Relaxed crystal structures

GdHg5 (P-62m), relaxed in r2SCAN:
{"group": "P-62m", "cell": {"a": 5.748, "c": 5.044}, "sites": [["Gd", "1a", 0, 0, 0], ["Hg", "2c", "1/3", "2/3", 0], ["Hg", "3g", 0.3391, 0, 0.5]]}
